Relaxed crystal structures

NiCo2O3 (P-3m1), relaxed in r2SCAN+U:
{"group": "P-3m1", "cell": {"a": 3.002, "c": 7.297}, "sites": [["Ni", "1a", 0, 0, 0], ["Co", "2d", "1/3", "2/3", 0.3317], ["O", "2d", "1/3", "2/3", 0.8369], ["O", "1b", 0, 0, 0.5]]}

Co2Br3Cl (P3m1), relaxed in r2SCAN+rVV10:
{"group": "P3m1", "cell": {"a": 3.743, "c": 12.111}, "sites": [["Co", "1a", 0, 0, 0], ["Br", "1b", "1/3", "2/3", 0.1197], ["Br", "1c", "2/3", "1/3", 0.8862], ["Cl", "1c", "2/3", "1/3", 0.3726], ["Co", "1b", "1/3", "2/3", 0.4475], ["Br", "1b", "1/3", "2/3", 0.6319]]}

CoNiSn (P63/mmc), relaxed in r2SCAN+rVV10:
{"group": "P6_3/mmc", "cell": {"a": 4.274, "c": 5.174}, "sites": [["Co", "2a", 0, 0, 0], ["Sn", "2c", "1/3", "2/3", 0.25], ["Ni", "2d", "1/3", "2/3", 0.75]]}

CoMnI (F-43m), relaxed in r2SCAN+rVV10:
{"group": "F-43m", "cell": {"a": 5.913}, "sites": [["Mn", "4a", 0, 0, 0], ["I", "4b", 0.5, 0.5, 0.5], ["Co", "4c", 0.25, 0.25, 0.25]]}

Co2N (Pnnm), relaxed in r2SCAN+rVV10:
{"group": "Pnnm", "cell": {"a": 4.564, "b": 4.28, "c": 2.785}, "sites": [["N", "2a", 0, 0, 0], ["Co", "4g", 0.3281, 0.2591, 0]]}
